Relaxed surfaces of MgTe2 (Pa-3)

Miller indices refer to the conventional cell with roughly a = 7.0 Å. A slab's termination, or an adsorbate's site, needn't be the most stable one. Unless it was free, the lattice is the bulk crystal's, which may come from another functional.

A (201) slab (16 Mg and 32 Te atoms), relaxed in r2SCAN with the first 20 atoms held:
48
Lattice="7.0844 0 0 0 15.8412 0 0 0 26.4361" pbc="T T F"
Mg 3.542 0 10.842
Mg 0 7.921 10.842
Te 6.287 14.771 11.199
Te 0.798 10.732 11.356
Te 4.34 8.277 11.912
Te 2.744 4.239 12.069
Mg 0 3.168 12.426
Mg 3.542 11.089 12.426
Te 4.34 2.098 12.783
Te 2.744 13.9 12.94
Te 6.287 11.446 13.496
Te 0.798 7.407 13.653
Mg 3.542 6.336 14.01
Mg 0 14.257 14.01
Te 6.287 5.266 14.367
Te 0.798 1.227 14.524
Te 4.34 14.614 15.081
Te 2.744 10.575 15.237
Mg 3.542 1.584 15.594
Mg 0 9.505 15.594
Te 0.926 10.474 7.337
Te 0.856 14.593 7.267
Te 6.255 8.433 8.014
Te 0.906 4.186 8.058
Mg 7.054 1.432 8.153
Mg 3.56 9.55 8.245
Te 4.287 1.745 8.26
Te 3.457 14.565 8.321
Mg 7.023 12.511 9.181
Mg 3.515 4.294 9.364
Te 4.245 11.906 9.528
Te 2.75 7.346 9.816
Te 6.313 4.97 10.142
Te 0.878 1.054 10.727
Te 4.42 8.45 15.709
Te 2.771 4.535 16.294
Te 6.293 2.159 16.62
Te 0.703 13.439 16.909
Mg 7.057 5.211 17.072
Mg 3.48 12.835 17.255
Te 6.999 10.78 18.116
Te 0.745 7.76 18.176
Mg 0.018 15.796 18.191
Mg 3.512 8.073 18.284
Te 2.713 1.072 18.423
Te 4.448 5.319 18.379
Te 4.468 14.872 19.099
Te 4.399 10.752 19.169

A (100) slab (12 Mg and 24 Te atoms), relaxed in r2SCAN with the first 16 atoms held:
36
Lattice="7.0844 0 0 0 7.0844 0 0 0 33.6267" pbc="T T F"
Te 6.287 0.798 12.298
Te 4.34 4.34 12.298
Te 2.744 0.798 14.244
Te 0.798 4.34 14.244
Mg 0 0 15.042
Mg 3.542 3.542 15.042
Te 6.287 2.744 15.84
Te 4.34 6.287 15.84
Te 2.744 2.744 17.787
Te 0.798 6.287 17.787
Mg 3.542 0 18.584
Mg 0 3.542 18.584
Te 6.287 0.798 19.382
Te 4.34 4.34 19.382
Te 2.744 0.798 21.329
Te 0.798 4.34 21.329
Te 2.744 0.948 7.045
Te 0.798 4.49 7.045
Mg 0.184 0.049 8.137
Mg 3.359 3.592 8.137
Te 6.281 2.824 8.589
Te 4.346 6.366 8.589
Te 2.716 2.724 10.757
Te 0.826 6.266 10.757
Mg 7.034 3.514 11.437
Mg 3.592 7.056 11.437
Mg 3.492 3.514 22.189
Mg 0.05 7.056 22.189
Te 6.258 2.724 22.87
Te 4.368 6.266 22.87
Te 2.739 2.824 25.038
Te 0.804 6.366 25.038
Mg 3.726 0.049 25.49
Mg 6.901 3.592 25.49
Te 6.286 0.948 26.582
Te 4.34 4.49 26.582
